Relaxed structures: Pt3Ga on amorphous HfSiO4

The learned potential PET-MAD made the oxide and the electrode by melting and quenching. DFT then relaxed the atoms toward forces of 0.1 eV/Å.

A periodic stack of oxide and electrode (Ga19Hf19O76Pt57Si19), relaxed in r2SCAN:
190
Lattice="10.5 0 0 0 10.5 0 0 0 27.2832" pbc="T T T"
O 0.49 1.16 0.117
O 6.437 2.6 0.095
Si 9.524 1.94 0.222
O 1.576 9.185 0.34
O 5.291 9.345 0.313
O 10.475 6.554 0.832
Si 6.614 8.447 0.781
Hf 9.931 8.454 0.831
O 8.074 9.162 0.804
Hf 5.372 1.053 0.875
O 3.633 6.784 0.893
O 5.576 5.06 1.348
O 3.32 1.137 1.358
O 8.503 4.845 1.614
O 8.919 2.038 1.704
Hf 1.671 0.026 1.922
Si 4.14 5.607 1.862
Hf 6.88 3.755 1.959
O 3.066 4.384 1.994
Si 9.66 5.844 2.042
O 6.674 0.456 2.14
O 10.241 9.92 2.244
O 6.382 7.836 2.267
O 5.215 2.491 2.384
O 8.954 7.272 2.582
Hf 3.343 2.653 2.835
Hf 8.475 0.328 2.986
O 2.63 9.233 3.015
O 0.129 5.354 3.227
O 4.277 6.228 3.332
O 1.606 1.411 3.417
Si 7.568 7.759 3.382
O 6.736 4.218 3.897
O 7.951 9.183 3.95
O 7.253 6.704 4.527
Si 2.541 8.891 4.612
O 8.813 1.188 4.7
O 3.351 2.4 4.82
O 1.124 8.108 4.821
Hf 0.732 6.191 4.894
Si 3.919 6.335 4.89
Si 2.142 1.344 5.029
Si 6.633 5.308 5.084
O 2.533 5.564 5.225
O 3.732 7.934 5.172
O 2.627 10.326 5.364
O 5.14 5.632 5.661
O 0.949 1.71 6.002
O 9.975 5.672 6.233
O 7.429 4.916 6.414
Hf 9.572 1.405 6.482
O 9.269 3.221 6.936
Si 8.898 4.785 7.059
Pt 8.166 0.114 8.522
O 8.908 5.264 8.578
Pt 5.572 10.281 8.698
Pt 0.284 10.486 8.672
Pt 2.907 10.25 8.758
Pt 4.12 7.894 9.12
Ga 4.399 4.382 9.197
Pt 1.429 8.131 9.24
Pt 6.802 2.104 9.417
Ga 6.741 8.259 9.486
Pt 9.285 8.407 9.452
Pt 4.221 1.936 9.6
Pt 9.457 2.179 9.612
Ga 10.168 6.083 9.601
Pt 2.364 5.696 9.671
Pt 1.617 1.938 9.8
Pt 5.838 6.065 10.328
Pt 0.434 4.088 11.053
Ga 2.803 0.045 11.221
Pt 5.294 0.043 11.334
Pt 8.195 4.115 11.279
Pt 5.609 3.445 11.384
Pt 3.001 3.639 11.353
Pt 8.193 6.804 11.434
Ga 3.659 6.981 11.373
Pt 0.455 9.557 11.43
Pt 8.061 9.428 11.598
Pt 0.982 6.851 11.731
Pt 7.862 1.549 11.755
Ga 0.033 1.608 11.791
Pt 5.895 8.077 12.415
Ga 9.739 5.45 12.914
Pt 6.347 5.435 13.033
Pt 4.114 1.925 13.275
Ga 6.614 0.059 13.466
Pt 1.653 0.398 13.492
Pt 9.615 8.013 13.496
Pt 9.396 0.189 13.58
Pt 4.067 9.741 13.62
Pt 1.619 3.043 13.668
Pt 9.38 3.126 13.667
Ga 3.883 4.409 13.679
Pt 3.971 6.863 13.778
Pt 6.665 2.74 13.919
Pt 1.706 8.316 14.075
Pt 1.54 5.666 14.264
Ga 7.57 7.042 14.443
Pt 5.988 8.767 15.269
Pt 9.515 5.579 15.446
Pt 5.546 4.671 15.598
Ga 10.44 9.428 15.566
Pt 7.624 0.647 15.653
Pt 10.276 1.593 15.699
Ga 4.928 2.236 15.717
Pt 2.542 1.456 15.762
Ga 8.162 3.314 15.878
Ga 0.993 3.804 15.986
Pt 3.245 9.355 16.136
Ga 1.801 7.135 16.339
Pt 4.408 6.995 16.526
Pt 7.086 6.587 16.812
Pt 5.355 0.19 17.096
Pt 9.601 7.722 17.367
Ga 7.298 9.016 17.492
Ga 3.96 4.88 17.741
Pt 9.345 10.418 17.672
Pt 7.114 4.053 17.94
Pt 0.849 5.408 17.886
Pt 1.268 9.134 17.876
Pt 9.756 3.101 18.016
Pt 2.148 3.082 18.086
Pt 4.835 2.661 18.181
Pt 3.055 0.57 18.32
Ga 8.966 5.547 18.317
Pt 7.315 1.498 18.358
Ga 0.717 1.103 18.695
Pt 2.911 6.901 18.671
O 6.638 8.978 19.406
O 6.069 6.248 19.472
Si 6.588 7.562 20.227
Hf 6.523 0.229 20.566
O 2.569 6.445 20.826
O 8.112 7.349 20.771
O 4.655 0.529 20.894
O 5.332 4.065 20.944
Hf 4.544 5.941 20.991
O 10.066 9.302 21.067
O 10.484 6.675 21.258
O 5.473 7.679 21.389
Si 9.448 7.865 21.454
O 7.053 1.93 21.612
O 2.23 10.341 21.717
Si 1.343 5.986 21.776
O 1.156 4.405 21.863
Si 3.527 0.763 22.023
Si 6.275 3.391 22.021
O 10.482 1.75 22.184
O 2.99 2.269 22.2
O 7.328 9.696 22.174
O 7.719 4.143 22.346
Hf 0.48 10.288 22.503
Hf 8.729 2.529 22.829
O 4.262 5.769 22.942
O 9.206 8.124 23.129
Hf 1.506 3.042 23.24
O 1.571 6.528 23.311
O 5.55 3.093 23.43
Si 7.63 8.743 23.447
O 4.194 0.307 23.466
O 6.879 7.396 23.847
O 9.881 3.55 24.141
O 1.117 9.199 24.062
O 9.9 0.54 24.431
O 7.647 1.819 24.442
O 2.037 1.333 24.641
O 2.289 4.122 24.634
Hf 3.283 5.796 24.582
Hf 0.361 7.373 24.769
O 7.651 9.674 24.791
Si 3.576 0.737 24.885
Si 8.425 0.545 25.119
Hf 5.968 3.078 25.362
O 7.585 4.503 25.387
O 9.78 5.836 25.391
Hf 6.336 6.339 25.402
Si 9.239 4.332 25.454
O 4.961 4.79 25.535
O 4.556 7.319 25.462
O 4.639 1.543 25.812
O 2.036 7.115 25.786
O 3.095 9.989 25.82
Hf 1.008 10.334 25.821
O 10.11 8.771 26.105
O 8.562 0.887 26.67
O 9.606 3.363 26.709
Hf 3.455 8.187 26.879
O 6.851 7.232 27.008

A periodic stack of oxide and electrode (Ga19Hf19O76Pt57Si19), relaxed in r2SCAN:
190
Lattice="10.5 0 0 0 10.5 0 0 0 26.6426" pbc="T T T"
Hf 9.786 4.691 0.05
O 2.468 10.308 0.204
O 5.099 0.808 0.366
O 8.647 0.935 0.352
O 1.207 4.23 0.388
O 1.631 7.504 0.385
O 3.646 5.21 0.461
Hf 5.674 9.399 0.789
O 7.477 8.77 0.891
O 3.333 2.562 1.006
Si 2.652 4.094 1.054
Hf 1.092 9.323 1.161
O 9.546 3.05 1.611
Hf 8.52 7.284 1.579
Si 9.427 1.449 1.662
O 5.95 3.761 1.842
O 0.331 0.68 1.926
O 9.476 5.437 2.018
Hf 5.075 2.086 2.159
O 6.882 6.287 2.153
O 4.495 8.701 2.217
O 6.317 0.432 2.532
O 2.577 4.355 2.647
O 10.01 8.332 2.636
Si 6.363 4.958 2.893
O 2.25 9.913 2.986
O 8.708 1.231 3.113
Hf 9.466 4.066 3.486
Si 3.586 9.037 3.454
Si 7.457 0.295 3.681
O 7.551 4.28 3.779
O 7.938 9.248 3.849
O 0.888 2.782 3.932
O 5.107 5.318 3.873
Hf 1.035 0.709 4.018
Si 1.812 4.171 4.027
O 4.871 2.297 4.089
O 0.622 5.269 4.215
O 2.963 7.75 4.199
Si 9.446 8.676 4.171
O 4.38 9.95 4.527
O 10.322 9.893 4.772
O 7.15 0.96 5.096
O 9.343 7.363 5.093
O 2.926 4.301 5.17
Si 4.381 5.051 5.285
O 2.272 0.676 5.497
O 9.495 4.077 5.633
Si 2.937 7.507 5.816
Hf 5.805 2.12 5.901
Si 3.612 10.371 5.913
Hf 10.331 5.948 6.134
O 4.127 6.439 6.089
O 5.306 4.123 6.239
O 1.509 6.953 6.22
O 3.229 8.929 6.573
O 4.581 0.843 6.731
Ga 9.454 3.167 7.327
Ga 5.54 4.401 8.229
Pt 7.213 2.594 8.326
Ga 0.191 9.323 8.258
Pt 9.283 0.799 8.466
Pt 0.606 4.89 8.464
Pt 1.135 2.366 8.575
Pt 8.459 5.039 8.739
Pt 7.884 8.794 8.738
Ga 6.496 0.384 8.937
Pt 6.342 6.606 8.86
Pt 3.136 4.161 9.013
Pt 5.073 8.891 9.098
Pt 10.172 7.215 9.202
Pt 2.439 8.554 9.422
Ga 3.879 6.489 9.513
Pt 3.63 0.538 9.717
Pt 0.948 0.294 10.14
Pt 5.18 2.718 10.242
Pt 9.549 2.876 10.235
Pt 1.665 6.065 10.638
Ga 2.452 2.517 10.804
Pt 8.23 6.833 11.028
Pt 9.397 9.297 10.951
Pt 7.303 4.266 11.061
Pt 7.402 1.331 11.257
Pt 6.703 9.137 11.27
Pt 5.575 6.446 11.431
Pt 3.646 4.566 11.785
Pt 4.113 8.735 11.839
Pt 10.01 4.88 11.919
Pt 1.391 8.483 11.863
Ga 5.053 0.703 11.968
Pt 2.465 0.467 12.359
Pt 10.157 1.136 12.387
Ga 8.516 2.98 12.829
Ga 9.922 7.387 12.774
Pt 5.725 3.048 12.928
Pt 1.424 3.182 12.939
Ga 8.264 10.153 13.046
Ga 7.367 5.783 13.241
Pt 1.613 5.924 13.432
Pt 4.241 6.49 13.716
Pt 6.391 8.098 13.671
Ga 2.679 8.382 14.062
Pt 0.629 9.785 14.147
Pt 4.432 10.249 14.237
Pt 3.564 3.991 14.445
Ga 2.723 1.599 14.538
Pt 9.591 5.568 14.544
Pt 9.976 2.758 14.821
Pt 8.923 8.39 14.781
Pt 7.374 3.881 14.885
Pt 6.954 10.326 15.075
Pt 5.389 2.002 15.458
Ga 5.363 5.3 15.66
Pt 1.201 7.506 15.993
Pt 1.159 4.784 16.233
Pt 6.703 7.362 16.223
Pt 4.009 7.782 16.194
Pt 10.211 0.463 16.354
Pt 2.283 10.127 16.414
Pt 1.588 2.256 16.597
Pt 7.958 1.675 16.667
Pt 9.113 4.146 16.973
Pt 9.211 6.877 16.968
Pt 5.057 10.124 17.034
Pt 3.638 4.026 17.201
Pt 8.153 9.49 17.363
Ga 3.765 1.565 17.508
Pt 6.339 3.704 17.459
Ga 2.627 6.263 17.621
Ga 0.11 8.902 17.729
Pt 5.138 6.084 18.236
Ga 7.618 5.631 18.344
Ga 6.09 8.391 18.432
O 0.736 9.134 19.541
O 0.245 1.365 19.712
O 10.247 3.97 20.28
O 7.888 5.232 20.296
O 10.1 6.67 20.434
Si 0.258 10.431 20.428
O 4.806 3.106 20.489
Si 0.507 2.626 20.747
O 2.113 2.868 20.749
Si 9.426 5.265 20.845
Hf 5.91 4.685 20.888
O 9.348 9.799 21.027
Si 3.585 2.54 21.363
Hf 0.625 7.999 21.49
O 3.712 0.935 21.573
O 4.635 5.95 21.609
O 2.648 8.281 21.674
O 1.202 10.209 21.748
O 10.39 1.987 22.118
O 1.375 6.238 22.431
O 9.481 5.176 22.482
O 6.688 4.282 22.655
O 6.926 0.389 22.798
O 3.698 3.309 22.786
Hf 3.395 6.818 22.805
Hf 8.574 9.737 22.823
Hf 3.101 10.059 22.766
O 7.36 8.182 22.966
O 1.126 3.8 23.296
Si 0.403 5.2 23.274
O 10.164 8.344 23.302
O 4.642 8.494 23.272
Hf 0.663 1.986 23.948
Si 6.103 8.161 23.985
O 2.039 0.5 24.179
Si 6.228 0.519 24.235
O 9.38 0.506 24.286
O 4.614 0.683 24.252
Si 3.553 3.799 24.308
O 3.292 5.42 24.364
Hf 6.55 4.706 24.548
O 2.254 7.788 24.494
O 5.987 6.641 24.555
O 0.172 5.676 24.801
O 4.985 3.591 25.048
O 6.46 9.508 24.962
O 7.126 1.635 25.052
O 2.5 2.821 25.086
Hf 0.293 7.756 25.217
O 9.841 2.64 25.401
Si 8.7 1.446 25.455
O 8.008 4.444 25.775
Hf 3.422 1.182 25.93
Hf 3.266 6.86 26.086
O 4.636 8.17 26.28
O 10.363 9.324 26.309
O 9.386 6.781 26.513

A periodic stack of oxide and electrode (Ga19Hf19O76Pt57Si19), relaxed in r2SCAN:
190
Lattice="10.5 0 0 0 10.5 0 0 0 26.7251" pbc="T T T"
O 6.064 9.689 0.048
Hf 1.56 2.156 0.373
O 3.676 5.501 0.388
O 10.145 1.934 0.524
Hf 0.416 6.641 0.878
Si 2.656 9.278 0.903
O 8.546 9.896 0.891
O 1.799 7.956 1.201
O 5.767 7.344 1.268
Si 5.581 8.949 1.415
O 1.757 0.074 1.482
O 9.329 7.36 1.547
O 4.032 9.256 1.745
O 7.958 2.826 1.895
Hf 4.75 5.861 1.947
O 2.605 2.687 2.01
O 5.164 3.701 2.109
O 0.773 5.11 2.093
Si 6.741 3.587 2.647
O 6.512 9.434 2.64
Hf 8.633 8.883 2.672
Si 3.959 2.674 2.814
O 6.913 5.216 2.845
O 4.788 1.316 2.934
Si 1.082 0.004 3.059
O 10.491 9.349 3.156
O 0.376 1.417 3.346
O 3.641 6.509 3.404
Si 0.467 5.155 3.671
Hf 9.057 2.049 3.766
O 8.168 0.315 3.859
O 9.352 4.975 3.853
O 6.836 2.782 4.043
O 8.062 7.379 3.984
O 2.336 10.203 4.032
Hf 6.094 0.45 4.131
Si 7.936 5.807 4.11
O 3.751 3.404 4.244
O 1.09 6.555 4.245
O 1.16 3.954 4.527
Si 2.657 6.677 4.696
O 4.859 9.555 4.724
Si 3.325 9.607 5.165
Si 2.599 3.884 5.312
O 7.295 5.129 5.421
O 2.868 8.062 5.521
O 8.884 2.499 5.609
O 2.951 5.436 5.705
O 5.856 1.431 5.936
Hf 7.136 3.294 6.207
O 3.272 0.085 6.462
O 2.678 2.888 6.549
Hf 4.262 1.816 7.147
O 5.318 3.595 7.198
Ga 3.191 7.754 8.116
Ga 8.991 9.191 8.342
Pt 8.291 1.405 8.516
Pt 2.797 10.089 8.521
Pt 8.12 6.903 8.618
Pt 6.561 9.722 8.575
Pt 8.186 4.136 8.66
Ga 5.639 4.627 8.743
Pt 5.424 7.082 8.889
Pt 0.228 0.236 9
Ga 10.42 5.421 8.96
Pt 0.779 7.816 9.012
Pt 10.476 2.846 9.167
Pt 4.987 1.235 9.607
Pt 3.042 5.937 9.719
Pt 2.382 1.723 10.111
Ga 7.444 0.457 10.617
Pt 4.2 3.666 10.604
Pt 4.562 9.252 10.572
Pt 6.799 2.921 10.697
Pt 1.493 4.17 10.894
Pt 7.012 5.62 10.889
Pt 7.173 8.379 10.854
Pt 9.574 6.784 11.017
Pt 1.8 9.639 10.993
Pt 9.271 3.981 11.333
Pt 9.604 9.579 11.29
Ga 4.944 6.935 11.431
Ga 1.635 7.152 11.377
Pt 0.238 1.648 11.693
Ga 3.616 0.482 12.195
Pt 3.268 5.485 12.65
Ga 5.822 4.199 12.719
Pt 8.395 0.975 12.839
Pt 5.732 1.638 12.903
Pt 2.662 2.72 12.891
Pt 3.426 8.412 12.944
Pt 0.491 5.601 13.036
Ga 8.435 8.155 13.111
Pt 6.076 9.31 13.148
Pt 8.328 5.613 13.233
Pt 0.521 8.394 13.341
Ga 10.045 3.048 13.607
Pt 1.458 0.357 13.719
Pt 5.607 6.612 13.942
Pt 4.243 0.109 14.754
Pt 4.21 4.063 14.823
Pt 1.537 4.266 15.039
Pt 6.859 4.303 15.027
Ga 3.284 6.564 15.008
Pt 8.286 9.793 14.98
Ga 2.569 1.959 15.297
Pt 8.546 1.966 15.312
Ga 5.937 1.967 15.403
Pt 2.24 8.783 15.353
Pt 9.437 4.578 15.543
Pt 7.93 7.034 15.471
Pt 0.415 6.819 15.56
Ga 5.944 8.84 15.561
Pt 0.059 0.195 16.244
Ga 9.537 8.495 16.965
Pt 2.637 0.357 17.206
Pt 2.76 3.275 17.349
Pt 5.274 3.994 17.336
Pt 4.248 8.527 17.347
Pt 5.348 0.574 17.355
Pt 3.111 5.992 17.376
Pt 8.066 0.45 17.492
Pt 7.665 5.213 17.606
Pt 0.617 4.858 17.65
Pt 1.431 8.323 17.721
Pt 7.126 8.417 17.7
Pt 9.201 3.016 17.797
Ga 5.532 6.452 17.921
Ga 0.808 1.835 18.005
Ga 6.847 2.458 18.315
O 1.652 5.067 19.877
O 1.099 8.105 19.963
Si 1.09 6.506 20.391
O 6.579 9.507 20.508
O 3.878 0.062 20.567
O 10.017 6.238 20.558
O 9.246 9.358 20.569
O 1.223 10.47 20.918
O 2.367 2.349 21.029
Si 0.305 9.147 21.022
Si 5.043 9.551 21.14
O 4.559 8.021 21.195
Si 2.594 0.772 21.289
Si 7.879 8.872 21.307
O 7.305 4.406 21.544
O 7.801 7.282 21.706
O 10.065 3.502 21.848
Hf 1.907 4.161 21.782
O 2.016 6.544 21.783
O 3.879 4.796 21.894
Hf 8.92 5.378 21.925
O 8.391 1.417 22.435
Hf 5.634 4.078 22.543
O 0.187 8.47 22.489
O 5.884 2.182 22.585
O 5.242 10.136 22.646
Hf 4.073 6.869 22.736
Si 9.596 2.331 22.882
O 7.688 9.366 22.871
O 2.803 0.672 22.976
O 0.367 1.382 23.176
O 0.416 5.355 23.165
O 5.829 5.995 23.281
Hf 6.836 0.718 23.437
O 2.775 8.463 23.4
O 2.226 3.222 23.673
Hf 1.181 7.229 23.681
Hf 7.171 7.509 23.813
Si 1.789 1.66 23.863
O 8.527 5.928 23.912
O 2.862 6.049 24.242
O 5.219 8.155 24.214
O 9.222 3.026 24.374
Hf 3.985 9.723 24.381
O 4.917 3.757 24.566
O 5.102 0.986 24.849
Hf 9.972 4.867 25.012
O 7.842 0.622 25.353
O 1.796 1.158 25.366
O 7.889 8.425 25.412
Hf 3.128 4.525 25.481
O 0.356 6.697 25.538
Si 5.069 2.441 25.587
O 1.241 4.024 26.08
O 3.041 9.409 26.087
Si 7.657 9.761 26.295
O 3.663 2.671 26.366
O 6.407 2.676 26.418
Hf 8.43 2.545 26.517
O 8.875 4.483 26.553

A periodic stack of oxide and electrode (Ga19Hf19O76Pt57Si19), relaxed in r2SCAN:
190
Lattice="10.5 0 0 0 10.5 0 0 0 26.6179" pbc="T T T"
O 5.23 5.793 0.045
Hf 3.239 5.465 0.058
O 8.461 1.91 0.269
O 9.126 6.664 0.251
Hf 4.147 1.927 0.433
Si 10.062 2.02 0.43
O 0.206 0.527 0.541
O 5.921 2.812 0.479
O 3.062 10.35 0.516
O 6.757 7.732 0.921
O 1.167 5.123 0.979
Si 7.394 2.849 1.064
O 7.939 4.347 1.146
Hf 0.265 6.9 1.184
O 9.425 8.911 1.277
O 2.703 2.301 1.764
Si 10.493 10.002 1.784
O 5.089 0.879 1.948
O 10.362 2.737 1.88
Hf 7.763 6.144 1.912
O 1.322 8.958 1.853
Si 2.86 9.684 1.995
O 3.376 5.375 2.132
O 4.007 8.59 2.299
Hf 1.746 3.783 2.372
O 7.461 2.08 2.599
O 9.58 6.268 2.797
O 10.113 0.273 3.124
Si 6.031 1.349 3.128
O 2.627 0.111 3.296
O 6.759 5.211 3.4
O 7.243 7.761 3.538
Si 3.121 5.722 3.733
O 1.545 6.26 3.762
Hf 5.19 8.348 3.834
Hf 9.575 2.129 3.861
O 6.472 10.42 3.869
O 0.527 3.668 4.039
O 2.918 4.169 4.234
O 5.472 2.301 4.264
O 4.251 6.687 4.337
O 8.7 3.922 4.641
Hf 10.319 5.525 4.663
Si 7.33 4.817 4.835
Si 2.972 0.024 4.9
Si 8.094 7.828 4.933
O 4.262 9.553 5.036
O 9.598 8.371 5.07
O 8.515 0.67 5.243
O 0.332 1.63 5.38
O 8.221 6.222 5.39
Si 7.057 10.479 5.418
O 3.171 1.524 5.514
O 1.732 9.75 5.618
O 7.097 8.859 5.772
Hf 1.772 3.159 5.876
O 6.317 4.252 5.909
Hf 10.31 10.173 5.935
Hf 5.064 2.691 6.193
O 0.751 4.976 6.274
O 6.133 0.789 6.449
O 3.486 3.809 6.722
Pt 1.977 9.702 7.973
Pt 0.346 4.109 8.17
Ga 6.014 0.419 8.421
Pt 9.741 10.061 8.44
Pt 1.032 1.619 8.736
Pt 4.018 4.476 8.65
Pt 3.748 1.435 8.945
Pt 6.129 2.973 8.865
Ga 8.371 4.09 8.902
Pt 4.393 9.16 8.937
Ga 0.54 8.102 9.213
Pt 7.393 8.972 9.227
Pt 2.009 6.141 9.363
Pt 7.104 6.287 9.425
Pt 8.038 1.246 9.7
Pt 4.598 6.7 9.834
Pt 9.765 6.052 9.922
Pt 2.292 3.451 10.368
Pt 2.251 10.121 10.468
Pt 10.141 3.218 10.561
Pt 10.315 0.557 11.018
Pt 5.456 1.397 11.138
Pt 4.812 4.054 11.187
Pt 9.4 8.441 11.191
Pt 7.482 3.397 11.353
Ga 1.105 5.478 11.533
Pt 2.592 7.646 11.536
Pt 5.093 9.042 11.519
Ga 7.394 10.134 11.516
Ga 3.011 1.592 11.823
Ga 7.522 6.539 11.784
Pt 4.906 6.452 12.488
Pt 9.347 4.956 12.674
Ga 9.402 2.265 12.79
Ga 0.695 8.384 12.894
Pt 1.357 3.409 12.982
Pt 2.781 9.858 13.121
Pt 9.251 10.294 13.336
Pt 5.482 0.321 13.548
Ga 3.701 4.362 13.474
Pt 7.103 8.444 13.462
Pt 5.883 3.077 13.582
Pt 1.75 6.177 13.918
Pt 6.979 5.636 14.145
Pt 9.398 7.147 14.232
Ga 4.645 8.396 14.152
Pt 3.138 1.836 14.29
Ga 7.555 0.937 14.701
Pt 0.361 1.668 14.808
Pt 8.463 3.337 14.89
Ga 10.493 4.827 15.076
Pt 0.912 9.436 15.128
Pt 4.229 6.18 15.253
Pt 2.366 4.027 15.699
Pt 3.549 10.072 15.692
Pt 8.619 9.361 15.843
Pt 5.45 1.645 15.932
Ga 5.975 4.081 15.929
Ga 1.99 7.333 16.129
Pt 6.291 7.872 16.169
Ga 8.532 6.865 16.631
Pt 8.025 1.559 17.04
Pt 10.392 0.463 17.244
Pt 10.293 3.114 17.159
Ga 6.508 10.069 17.224
Pt 2.117 1.833 17.32
Pt 7.99 4.569 17.344
Pt 0.136 5.692 17.447
Pt 0.162 8.371 17.465
Pt 3.952 8.068 17.558
Pt 4.237 3.348 17.686
Pt 5.527 5.737 17.681
Pt 2.84 5.637 17.846
Ga 2.166 9.85 17.919
Pt 4.379 0.47 18.074
Ga 1.464 3.797 18.928
O 10.015 8.296 19.594
O 7.7 9.623 20.06
O 6.039 1.172 20.154
O 4.173 3.016 20.361
Si 9.181 9.354 20.58
O 1.312 3.533 20.85
O 0.171 5.921 20.857
Si 0.201 7.488 20.896
Si 6.488 10.319 20.916
Si 5.516 2.445 21.046
O 5.193 9.327 20.998
O 10.08 0.024 21.162
O 6.776 3.426 21.339
O 1.412 8.319 21.486
O 9.332 8.129 21.79
Hf 2.892 2.725 21.932
O 2.371 0.767 22.118
O 4.23 7.121 22.335
O 7.058 0.174 22.381
Hf 0.297 4.656 22.424
Si 5.185 8.421 22.351
O 4.902 1.967 22.509
O 3.319 4.621 22.52
O 6.694 7.886 22.452
Hf 0.999 10.058 22.532
O 8.758 5.479 22.919
Hf 7.323 3.969 23.12
Si 4.244 5.719 23.176
O 9.495 3.172 23.26
Hf 8.245 7.319 23.422
O 1.415 3.147 23.471
O 5.743 5.2 23.515
O 0.855 6.213 23.625
O 4.805 9.436 23.592
O 0.192 0.753 23.951
Hf 6.177 0.79 24.075
Si 0.136 2.341 24.129
O 2.033 8.704 24.155
O 7.026 2.513 24.336
O 3.334 6.24 24.542
Si 1.856 7.087 24.514
O 9.346 8.439 24.624
O 6.985 7.311 25.126
O 4.397 0.943 25.22
Hf 3.582 9.612 25.232
O 7.117 10.161 25.455
O 0.138 2.727 25.72
O 1.672 7.081 26.142
O 4.585 8.217 26.063
O 3.362 3.658 26.225
Hf 8.239 8.737 26.198
Si 5.826 7.214 26.287

A periodic stack of oxide and electrode (Ga19Hf19O76Pt57Si19), relaxed in r2SCAN:
190
Lattice="10.5 0 0 0 10.5 0 0 0 27.6526" pbc="T T T"
O 3.107 0.955 0.027
O 0.824 9.973 0.104
O 9.64 3.061 0.245
Hf 7.808 6.223 0.208
O 3.934 8.529 0.444
O 6.483 4.824 0.604
Si 5.162 3.953 0.887
O 3.775 4.903 0.986
O 8.829 0.179 1.198
Hf 0.373 6.847 1.439
O 2.485 6.836 1.657
Si 1.077 10.057 1.713
Hf 9.343 2.055 1.837
O 7.014 7.483 1.767
Hf 7.232 9.487 1.938
O 9.173 5.893 1.954
Si 4.006 9.109 2.034
O 5.372 10.018 2.101
O 1.185 4.784 2.204
Si 2.728 5.323 2.237
O 2.605 9.911 2.178
O 5.234 3.228 2.312
O 0.179 8.794 2.257
O 0.554 0.967 2.387
O 7.552 2.123 2.619
O 4.146 8.104 3.277
Si 6.482 3.1 3.357
O 10.019 2.996 3.587
O 7.086 4.592 3.608
O 3.432 5.03 3.63
Hf 7.38 6.561 3.649
O 0.722 6.844 3.58
O 8.248 8.777 3.599
Hf 10.391 5.021 3.908
Hf 10.051 8.302 4.327
Hf 0.837 1.631 4.388
O 2.693 1.969 4.385
O 0.798 10.018 4.584
O 5.942 2.361 4.681
O 9.063 6.397 4.721
O 6.153 7.182 4.986
O 1.323 4.566 5.156
Si 2.915 5.007 5.221
Hf 4.415 7.982 5.26
O 4.084 10.181 5.353
Hf 4.242 2.022 5.572
O 3.165 6.525 5.695
O 3.773 3.886 5.994
O 0.205 1.186 6.259
O 10.12 8.815 6.345
Si 0.605 10.108 6.272
Si 3.619 10.076 6.941
O 2.007 9.861 6.997
O 4.323 8.671 7.286
O 4.028 1.089 7.427
Pt 10.369 7.728 8.459
Pt 10.13 3.121 8.708
Pt 5.612 7.909 8.999
Ga 7.426 9.655 8.983
Pt 1.254 5.218 9.073
Ga 9.28 5.618 9.086
Ga 2.157 7.565 9.321
Ga 4.123 1.411 9.531
Ga 6.376 5.663 9.48
Pt 3.848 5.689 9.61
Ga 0.794 1.321 9.815
Pt 6.646 1.369 9.766
Pt 7.878 3.792 9.954
Pt 9.826 9.807 9.959
Pt 2.36 9.969 10.084
Pt 7.989 7.485 10.189
Pt 2.557 3.18 10.258
Pt 5.244 3.563 10.499
Pt 4.977 9.946 10.772
Pt 0.018 7 11.037
Pt 10.326 4.079 11.218
Pt 9.146 1.639 11.275
Pt 3.421 7.815 11.513
Pt 7.554 9.951 11.584
Pt 2.143 5.384 11.839
Ga 4.595 5.535 12.141
Pt 6.155 7.576 12.145
Pt 1.279 1.751 12.29
Pt 0.715 9.562 12.275
Pt 6.659 1.942 12.49
Pt 3.97 1.981 12.483
Pt 6.966 4.845 12.454
Ga 3.157 10.107 12.656
Pt 8.885 8.081 12.865
Ga 8.807 3.212 13.204
Ga 9.243 0.201 13.4
Pt 9.682 5.548 13.375
Ga 1.159 3.912 13.592
Pt 1.325 7.288 13.556
Pt 5.679 9.928 13.565
Pt 4.181 7.533 14.148
Ga 5.63 3.793 14.291
Pt 3.425 4.945 14.345
Ga 7.092 6.923 14.322
Pt 10.476 1.911 14.809
Pt 2.639 2.191 14.809
Pt 7.792 1.734 14.967
Pt 0.481 9.558 14.992
Pt 5.176 1.563 15.069
Pt 3.203 10.001 15.093
Pt 7.793 4.631 15.186
Pt 7.951 9.435 15.15
Pt 9.385 7.142 15.543
Pt 1.015 5.421 15.571
Ga 2.293 7.678 15.821
Ga 5.433 8.895 15.947
Pt 5.544 6.311 16.265
Pt 4.22 3.731 16.59
Pt 1.111 3.138 17.051
Ga 2.967 1.397 17.245
Pt 8.985 2.524 17.23
Ga 0.211 0.795 17.269
Pt 6.655 1.313 17.413
Pt 9.521 5.066 17.376
Pt 9.661 9.046 17.386
Ga 7.672 6.712 17.535
Pt 6.842 4.174 17.633
Pt 1.888 9.605 17.671
Pt 0.889 7.08 17.804
Pt 7.065 9.114 17.779
Ga 2.292 5.093 17.893
Pt 3.671 7.556 17.888
Pt 4.532 10.07 17.972
Pt 4.672 2.347 18.724
Pt 4.537 5.123 18.751
Pt 8.8 0.551 18.924
O 5.009 6.229 20.507
O 9.471 9.746 20.557
O 7.802 7.533 20.807
O 1.634 1.436 21.044
Hf 10.252 0.983 21.293
Hf 3.552 5.093 21.335
Si 9.053 8.397 21.347
O 10.36 7.474 21.527
O 3.605 3.162 21.586
O 7.346 4.516 21.605
O 9.145 2.511 21.742
O 1.798 5.806 21.682
Hf 6.563 6.285 21.725
Si 2.778 1.871 22.095
Si 8.659 3.914 22.316
O 9.86 4.971 22.261
Si 0.395 6.202 22.354
O 3.808 0.672 22.465
O 8.653 8.957 22.831
O 4.755 5.789 22.956
O 6.021 9.219 23.037
O 10.493 0.275 23.134
O 2.027 2.258 23.501
O 7.167 6.915 23.557
Si 7.345 8.503 23.62
Hf 5.098 0.266 23.824
O 6.454 1.65 23.758
O 8.191 3.692 23.911
O 0.526 6.552 23.943
O 2.907 4.581 24.063
Si 4.412 5.12 24.411
Si 6.819 2.989 24.571
Si 1.959 3.389 24.632
O 5.529 3.961 24.617
Si 0.259 10.465 24.662
O 0.433 3.757 24.921
O 1.822 10.484 25.058
O 7.532 9.065 25.168
O 10.24 8.98 25.287
O 4.236 1.1 25.486
O 9.819 0.858 25.723
O 4.96 9.241 25.693
O 4.227 5.954 25.781
Hf 0.227 7.043 25.778
O 7.452 2.743 26.028
Hf 9.307 3.508 26.012
O 2.587 3.045 26.095
O 2.16 7.989 26.112
Si 6.382 8.728 26.299
O 9.071 5.494 26.364
Hf 3.037 9.878 26.46
Si 3.714 2.066 26.686
O 6.515 7.196 26.726
Hf 9.301 9.841 26.999
O 1.201 6.06 27.298
Hf 3.18 6.734 27.267
O 4.894 2.922 27.352
O 7.144 9.573 27.495
O 9.535 7.778 27.551
